Relaxed structures from a DFT study of C on As's site at the Ga core of the 90° Shockley partial in GaAs (F-43m)

They can include metastable forms and reference structures, such as a clean host or a free molecule. Learned potentials proposed many of the starting structures, and made any amorphous part.

The defect in the dipole's cell (As287CGa288, charge +2, net moment 1 μB), relaxed in r2SCAN:
576
Lattice="19.6274 -19.6999 0.0151 21.968 19.6999 -0.0305 0 0 16.0337" pbc="T T T"
As 10.982 -10.26 0.016
As 17.973 -10.25 0.007
Ga 20.293 -9.436 0.004
As 20.325 -6.977 0.011
As 27.203 -6.995 0.003
Ga 22.644 -6.158 0.008
Ga 29.506 -6.203 0.021
Ga 15.702 -6.144 0.007
As 15.822 -3.682 0.008
As 22.761 -3.697 0.009
As 29.563 -3.745 0.014
Ga 18.185 -2.869 0.013
Ga 25.081 -2.866 -0.001
As 18.494 -0.421 0.02
Ga 20.83 0.42 -0.003
Ga 7.921 0.514 -0.004
As 35.455 2.826 -0.003
As 21.129 2.867 0.006
As 14.335 3.011 -0.002
Ga 23.466 3.705 -0.001
Ga 16.629 3.76 0.008
As 30.602 6.1 0.027
As 16.708 6.191 0.014
As 23.579 6.16 0
Ga 32.941 6.949 -0.005
Ga 12.138 7.003 -0.006
Ga 19.006 6.994 0.004
Ga 25.91 6.971 0.001
As 12.136 9.427 -0.005
As 19.026 9.44 0.004
As 25.947 9.435 -0.006
Ga 14.434 10.214 0.033
Ga 21.324 10.267 -0.008
Ga 28.273 10.252 0.003
As 21.288 12.723 -0.015
As 28.248 12.722 -0.017
Ga 16.692 13.467 -0.01
Ga 23.591 13.547 -0.022
Ga 30.588 3.613 0.083
As 14.408 12.65 0.071
Ga 31.874 -3.017 0.215
Ga 13.885 0.632 0.306
As 32.433 -0.626 0.721
Ga 11.656 0.651 1.381
As 34.729 -0.617 1.733
As 12.243 -3.581 1.889
Ga 24.315 0.423 1.939
Ga 39.298 0.435 1.944
As 10.978 2.961 1.925
Ga 6.504 3.76 1.905
As 21.999 19.281 1.939
As 17.013 -16.813 1.992
Ga 19.322 -15.984 1.985
As 19.186 -13.534 1.999
As 26.059 -13.507 1.981
Ga 14.478 -12.748 2.011
Ga 21.49 -12.716 1.993
As 14.47 -10.264 2.009
As 21.448 -10.263 2.002
As 28.31 -10.246 1.996
Ga 23.756 -9.455 1.994
Ga 30.619 -9.498 2.009
Ga 9.815 -9.401 2.021
Ga 16.805 -9.436 2.015
As 30.608 -7.074 2.013
As 16.84 -6.965 2.024
As 23.775 -6.999 2.004
As 9.826 -6.903 2.003
Ga 19.179 -6.155 2.018
Ga 26.075 -6.178 2.004
Ga 12.178 -6.071 1.958
As 5.028 -3.674 2.006
As 19.3 -3.694 2.027
As 26.164 -3.721 2.003
Ga 35.109 -3.035 2.005
Ga 21.641 -2.865 2.012
Ga 28.469 -2.936 2.015
Ga 7.347 -2.814 2.028
Ga 14.685 -2.819 2
As 28.785 -0.478 1.95
As 21.955 -0.414 1.995
Ga 4.639 0.44 2.013
As 4.256 2.879 1.975
As 17.698 2.874 2.016
As 24.627 2.87 1.993
Ga 34.164 3.571 2.004
Ga 20.011 3.701 2.012
Ga 27.004 3.665 1.999
Ga 13.22 3.852 1.983
As 27.085 6.135 1.999
As 34.106 6.072 1.99
As 20.124 6.154 2.009
As 13.276 6.261 2.014
Ga 29.435 6.936 2.036
Ga 8.708 7.03 1.952
Ga 15.584 6.999 2.02
Ga 22.435 6.986 2.005
As 15.587 9.43 2.031
As 22.472 9.444 2
As 29.461 9.425 2.008
Ga 17.879 10.247 2.01
Ga 24.787 10.267 1.997
As 17.84 12.693 2.006
As 24.763 12.73 1.987
Ga 20.125 13.528 1.991
Ga 27.079 13.56 1.989
As 20.018 15.983 1.974
Ga 22.299 16.822 1.962
Ga 32.894 -6.298 2.118
As 15.171 -0.4 2.103
As 7.033 -0.348 2.099
Ga 17.477 0.422 2.062
As 31.713 2.769 2.136
As 32.857 -3.868 2.241
Ga 31.032 0.394 2.452
As 11.671 -0.364 3.686
Ga 11.142 -2.781 3.933
As 38.093 -0.426 3.89
Ga 27.638 0.401 3.905
Ga 35.704 0.417 3.866
Ga 9.875 3.842 3.936
As 20.459 -16.82 4.001
Ga 22.743 -15.981 3.999
As 15.688 -13.542 4.008
As 22.627 -13.538 4.004
Ga 18.012 -12.721 4.006
Ga 24.916 -12.724 4.002
As 10.981 -10.265 4.021
As 17.979 -10.261 4.012
As 24.873 -10.281 4.008
Ga 27.163 -9.472 4.005
Ga 13.306 -9.398 4.007
Ga 20.3 -9.445 4.01
As 20.33 -6.987 4.015
As 27.159 -7.042 4.011
As 13.325 -6.907 3.994
Ga 29.468 -6.332 4.017
Ga 22.649 -6.172 4.012
Ga 15.682 -6.116 4.028
Ga 8.665 -6.035 4.014
As 29.46 -3.919 4.004
As 36.245 -3.764 4.027
As 22.759 -3.712 4.011
As 15.775 -3.646 4.047
As 8.681 -3.522 4.006
Ga 3.791 -2.883 3.999
Ga 18.16 -2.852 4.031
Ga 25.072 -2.882 4.005
As 3.46 -0.426 3.967
As 25.335 -0.427 3.98
Ga 1.136 0.428 3.966
Ga 20.859 0.42 4.034
As 28.145 2.824 4.026
As 14.274 2.889 3.976
As 21.138 2.871 4.015
As 35.437 2.859 3.987
As 7.599 3.02 3.976
Ga 16.581 3.695 4.02
Ga 23.476 3.7 4.002
Ga 37.781 3.7 3.966
As 16.68 6.146 4.023
As 23.59 6.161 4.003
As 9.851 6.26 3.954
Ga 32.941 6.939 4.003
Ga 12.144 7.035 4.016
Ga 18.983 6.965 4.013
Ga 25.923 6.98 4.001
As 19.014 9.416 4.01
As 12.133 9.457 4.018
As 25.966 9.451 3.997
Ga 14.445 10.203 4.044
Ga 21.312 10.251 4.004
Ga 28.297 10.286 4.004
As 21.276 12.707 3.996
As 28.301 12.773 3.988
Ga 16.695 13.486 4.018
Ga 23.576 13.53 3.988
As 23.463 15.987 3.973
Ga 18.86 16.821 3.97
As 18.503 -0.407 4.097
Ga 14.018 0.431 4.09
Ga 30.57 3.606 4.13
As 30.596 6.093 4.069
As 14.428 12.63 4.081
Ga 31.669 -3.043 4.245
Ga 8.012 0.634 4.163
As 31.15 -0.64 4.772
Ga 10.393 0.646 5.48
As 28.846 -0.626 5.764
As 34.785 -0.48 5.915
Ga 39.253 0.423 5.908
As 10.932 2.979 5.936
As 21.978 19.284 5.929
As 16.986 -16.821 6.009
Ga 19.302 -15.992 6.016
As 19.173 -13.54 6.016
As 26.058 -13.506 6.02
Ga 14.515 -12.704 6.014
Ga 21.48 -12.723 6.017
As 21.439 -10.27 6.02
As 14.488 -10.235 6.008
As 28.312 -10.249 6.009
Ga 23.746 -9.465 6.023
Ga 30.613 -9.475 6.038
Ga 9.815 -9.405 6.026
Ga 16.821 -9.427 6.015
As 16.854 -6.965 6.017
As 23.761 -7.011 6.023
As 30.607 -7.048 6.043
As 9.823 -6.908 6.023
Ga 19.19 -6.155 6.019
Ga 26.062 -6.208 6.02
Ga 12.169 -6.065 6.013
As 26.126 -3.761 6.018
As 5.005 -3.701 5.998
As 19.31 -3.698 6.022
As 12.219 -3.57 6.013
Ga 28.425 -3.031 5.991
Ga 21.65 -2.87 6.017
Ga 35.084 -2.943 6.013
Ga 7.317 -2.844 5.993
As 6.812 -0.41 6.021
As 21.966 -0.421 6.033
Ga 4.501 0.444 5.977
Ga 24.291 0.434 6.006
As 4.25 2.89 5.992
As 17.674 2.868 6.035
As 24.61 2.878 6.014
Ga 13.245 3.74 5.997
Ga 20.001 3.689 6.019
Ga 26.971 3.693 6.003
Ga 34.245 3.687 6.029
As 20.118 6.146 6.017
As 13.256 6.18 6.007
As 27.074 6.154 6.013
As 34.161 6.15 6.004
Ga 8.713 7.019 5.978
Ga 15.558 6.97 6.029
Ga 22.432 6.974 6.008
Ga 29.419 6.963 6.045
As 15.577 9.408 6.045
As 22.469 9.433 6.007
As 29.455 9.442 6.016
Ga 17.873 10.224 6.015
Ga 24.784 10.252 6.001
As 17.843 12.669 6.01
As 24.753 12.715 5.991
Ga 20.12 13.529 5.997
Ga 27.068 13.537 5.987
As 20.011 15.987 5.981
Ga 22.292 16.824 5.975
Ga 32.903 -6.287 6.095
Ga 14.632 -2.785 6.069
Ga 17.306 0.426 6.091
As 31.915 2.823 6.147
Ga 6.51 3.761 6.054
As 32.872 -3.855 6.172
As 14.898 -0.331 6.225
Ga 32.556 0.441 6.454
As 10.14 -0.411 7.707
Ga 10.819 -2.806 7.927
As 25.496 -0.424 7.945
As 38.236 -0.437 7.949
Ga 27.893 0.415 7.9
Ga 35.937 0.389 7.872
As 20.479 -16.818 8.023
Ga 22.78 -15.986 8.042
As 15.687 -13.533 8.021
As 22.636 -13.539 8.022
Ga 18.009 -12.71 8.023
Ga 24.932 -12.728 8.044
As 10.983 -10.26 8.031
As 17.973 -10.25 8.024
As 24.894 -10.274 8.031
Ga 13.313 -9.417 8.016
Ga 20.293 -9.436 8.023
Ga 27.185 -9.445 8.019
As 20.326 -6.977 8.028
As 27.203 -6.997 8.025
As 13.349 -6.937 8
Ga 22.644 -6.158 8.023
Ga 29.506 -6.204 8.042
Ga 8.59 -6.131 8.028
Ga 15.701 -6.142 8.024
As 36.233 -3.794 8.001
As 8.5 -3.662 8.027
As 15.818 -3.681 8.027
As 22.762 -3.697 8.025
As 29.564 -3.746 8.033
Ga 3.811 -2.874 8.01
Ga 18.181 -2.869 8.031
Ga 25.081 -2.866 8.016
As 3.454 -0.419 8.004
As 18.49 -0.422 8.049
Ga 1.106 0.424 7.989
Ga 20.827 0.418 8.019
Ga 7.874 0.476 8.016
As 35.455 2.825 8.012
As 21.127 2.866 8.024
As 28.183 2.854 7.983
Ga 23.464 3.703 8.017
Ga 37.767 3.71 7.994
Ga 9.847 3.803 7.954
Ga 16.617 3.757 8.04
As 30.603 6.1 8.043
As 9.834 6.227 7.982
As 16.702 6.188 8.035
As 23.577 6.158 8.017
Ga 32.942 6.949 8.009
Ga 12.132 6.994 8.005
Ga 19.001 6.99 8.023
Ga 25.909 6.969 8.018
As 12.134 9.419 8.012
As 19.021 9.436 8.024
As 25.946 9.432 8.011
Ga 14.431 10.21 8.049
Ga 28.271 10.248 8.021
Ga 21.32 10.262 8.011
As 21.282 12.718 8.003
As 28.245 12.717 8.001
Ga 16.691 13.465 8.007
Ga 23.584 13.539 7.996
As 23.477 15.996 7.982
Ga 18.854 16.798 7.988
As 7.611 2.92 8.084
As 14.321 3.009 8.051
Ga 30.589 3.614 8.098
As 14.407 12.647 8.089
Ga 31.875 -3.018 8.233
Ga 13.869 0.626 8.314
As 32.435 -0.627 8.738
Ga 11.596 0.705 9.296
As 34.731 -0.619 9.75
As 12.225 -3.551 9.901
As 16.996 -16.818 10.015
Ga 19.299 -15.984 10.017
As 26.07 -13.576 10.042
As 19.18 -13.533 10.021
Ga 14.476 -12.748 10.027
Ga 21.485 -12.715 10.026
As 14.469 -10.264 10.024
As 21.444 -10.261 10.023
As 28.31 -10.264 10.02
Ga 30.614 -9.509 10.028
Ga 9.818 -9.407 10.038
Ga 16.804 -9.436 10.031
Ga 23.747 -9.44 10.022
As 30.607 -7.083 10.031
As 16.84 -6.965 10.04
As 23.772 -6.987 10.025
As 9.83 -6.911 10.021
Ga 19.179 -6.155 10.034
Ga 26.075 -6.176 10.023
Ga 12.173 -6.051 9.975
As 5.021 -3.673 10.028
As 19.3 -3.694 10.043
As 26.165 -3.719 10.02
Ga 35.109 -3.038 10.022
Ga 21.64 -2.864 10.027
Ga 28.469 -2.935 10.032
Ga 14.671 -2.82 10.016
As 28.787 -0.477 9.967
As 21.956 -0.415 10.013
Ga 24.316 0.424 9.956
Ga 39.287 0.43 9.969
Ga 4.543 0.451 10.011
As 4.325 2.901 10.037
As 17.695 2.87 10.039
As 24.629 2.87 10.009
As 10.899 2.966 9.962
Ga 34.161 3.57 10.019
Ga 20.009 3.697 10.032
Ga 27.006 3.665 10.015
Ga 13.16 3.843 10.028
As 27.086 6.135 10.016
As 34.105 6.07 10.005
As 13.259 6.249 10.03
As 20.122 6.151 10.026
Ga 8.695 7.008 9.998
Ga 15.57 6.99 10.039
Ga 22.433 6.984 10.022
As 15.578 9.421 10.049
As 22.471 9.442 10.017
As 29.462 9.424 10.025
Ga 17.87 10.241 10.029
Ga 24.786 10.265 10.013
As 17.834 12.687 10.024
As 24.761 12.729 10.004
Ga 20.119 13.523 10.01
Ga 27.078 13.559 10.005
As 20.011 15.977 9.993
Ga 22.29 16.816 9.984
As 21.984 19.275 9.971
Ga 32.891 -6.303 10.136
Ga 7.339 -2.814 10.079
As 15.135 -0.4 10.126
As 6.929 -0.333 10.094
Ga 17.451 0.419 10.084
Ga 29.436 6.935 10.053
As 31.711 2.769 10.152
As 32.856 -3.872 10.258
Ga 6.657 3.668 10.283
Ga 31.034 0.394 10.468
As 11.532 -0.323 11.705
As 38.087 -0.432 11.914
Ga 27.64 0.402 11.922
Ga 35.7 0.414 11.886
Ga 9.513 3.652 11.925
As 20.447 -16.824 12.02
Ga 22.734 -15.999 12.018
As 15.683 -13.543 12.025
As 22.634 -13.546 12.022
Ga 18.005 -12.719 12.024
Ga 24.927 -12.714 12.017
As 10.983 -10.269 12.037
As 17.975 -10.26 12.029
As 24.869 -10.274 12.025
Ga 27.161 -9.474 12.021
Ga 13.305 -9.398 12.02
Ga 20.295 -9.442 12.027
As 20.328 -6.985 12.032
As 27.159 -7.043 12.028
As 13.325 -6.904 12.004
Ga 29.468 -6.334 12.033
Ga 22.643 -6.162 12.029
Ga 8.665 -6.05 12.028
Ga 15.683 -6.116 12.044
As 29.46 -3.92 12.021
As 36.238 -3.775 12.045
As 22.757 -3.705 12.028
As 8.699 -3.538 12.017
Ga 3.784 -2.879 12.019
Ga 18.158 -2.854 12.046
Ga 25.072 -2.879 12.021
Ga 11.142 -2.761 11.961
As 3.449 -0.428 12.003
As 25.337 -0.425 11.996
Ga 1.127 0.425 11.996
Ga 20.855 0.419 12.049
Ga 7.507 1.068 12.002
As 28.146 2.825 12.042
As 14.253 2.883 11.994
As 21.143 2.869 12.03
As 35.426 2.857 12.005
C 7.589 3.028 11.984
Ga 16.569 3.689 12.036
Ga 23.48 3.7 12.018
Ga 37.766 3.699 11.985
As 9.801 6.121 11.975
As 16.674 6.141 12.039
As 23.591 6.161 12.02
Ga 32.942 6.936 12.02
Ga 12.088 6.969 12.026
Ga 18.979 6.961 12.029
Ga 25.923 6.981 12.018
As 12.106 9.407 12.033
As 19.011 9.412 12.027
As 25.967 9.452 12.014
Ga 21.31 10.248 12.021
Ga 28.297 10.285 12.021
As 21.275 12.704 12.013
As 28.3 12.773 12.004
Ga 16.684 13.472 12.035
Ga 23.575 13.529 12.006
As 23.46 15.983 11.991
Ga 18.853 16.814 11.989
As 15.773 -3.646 12.06
As 18.495 -0.409 12.111
Ga 13.95 0.424 12.093
Ga 30.571 3.606 12.147
As 30.597 6.092 12.086
Ga 14.419 10.175 12.059
As 14.416 12.608 12.098
Ga 31.669 -3.044 12.261
As 31.151 -0.64 12.788
Ga 6.673 3.678 13.69
As 28.847 -0.625 13.781
Ga 10.875 0.666 13.79
As 34.782 -0.482 13.934
Ga 39.253 0.421 13.931
As 10.883 3.047 13.92
As 16.973 -16.823 14.024
Ga 19.285 -15.993 14.023
As 26.076 -13.571 13.989
As 19.17 -13.54 14.03
Ga 14.513 -12.705 14.031
Ga 21.478 -12.723 14.02
As 21.436 -10.269 14.033
As 28.313 -10.261 14.02
As 14.487 -10.235 14.022
Ga 23.739 -9.451 14.029
Ga 30.61 -9.482 14.05
Ga 9.817 -9.411 14.041
Ga 16.819 -9.427 14.032
As 16.854 -6.965 14.034
As 23.758 -7.001 14.036
As 9.826 -6.916 14.036
Ga 19.189 -6.154 14.037
Ga 26.06 -6.204 14.033
Ga 12.172 -6.075 14.026
As 26.125 -3.758 14.034
As 5.031 -3.67 14.009
As 19.311 -3.698 14.038
As 12.227 -3.58 14.024
Ga 28.425 -3.03 14.006
Ga 21.649 -2.869 14.035
Ga 35.082 -2.945 14.031
Ga 7.348 -2.801 13.961
As 21.967 -0.42 14.046
As 6.937 -0.313 13.953
Ga 24.292 0.435 14.021
Ga 4.553 0.458 13.984
As 4.341 2.907 13.959
As 17.681 2.867 14.042
As 24.612 2.879 14.03
Ga 20.007 3.689 14.031
Ga 26.972 3.693 14.02
Ga 34.242 3.687 14.049
Ga 13.23 3.773 13.993
As 20.121 6.148 14.032
As 34.159 6.15 14.022
As 13.255 6.199 14.022
As 27.075 6.154 14.029
Ga 8.703 7.006 13.966
Ga 15.562 6.974 14.043
Ga 22.436 6.978 14.024
As 22.474 9.439 14.023
As 29.456 9.441 14.033
Ga 17.872 10.224 14.03
Ga 24.791 10.262 14.018
As 17.842 12.668 14.026
As 24.766 12.728 14.007
Ga 20.12 13.529 14.014
Ga 27.084 13.559 14.003
As 20.011 15.986 13.998
Ga 22.292 16.824 13.993
As 21.98 19.282 13.959
As 30.606 -7.054 14.058
Ga 32.901 -6.291 14.111
Ga 14.635 -2.786 14.084
Ga 17.295 0.426 14.101
Ga 29.42 6.962 14.062
As 15.575 9.409 14.06
As 32.87 -3.858 14.189
As 14.877 -0.328 14.227
As 31.913 2.822 14.165
Ga 32.554 0.441 14.472
As 10.194 -0.444 15.818
Ga 27.892 0.415 15.917
Ga 35.935 0.39 15.89
As 7.622 2.943 15.901
As 20.489 -16.818 16.007
Ga 22.791 -15.99 15.986
As 15.687 -13.532 16.038
As 22.641 -13.542 16.02
Ga 18.009 -12.71 16.037
Ga 24.935 -12.73 15.992
As 24.895 -10.275 16.018
Ga 13.315 -9.423 16.032
Ga 27.185 -9.442 16.022
As 13.352 -6.945 16.014
Ga 8.592 -6.127 16.033
As 36.233 -3.793 16.019
As 8.507 -3.656 16.015
Ga 3.828 -2.862 16.022
Ga 10.846 -2.855 15.956
As 3.52 -0.403 16.023
As 25.495 -0.423 15.962
As 38.233 -0.437 15.968
Ga 1.149 0.427 16
As 28.182 2.853 16.001
Ga 37.767 3.711 16.012
Ga 9.864 3.814 15.999
As 9.841 6.236 15.984
As 23.49 16.005 15.994
Ga 18.855 16.799 16.006
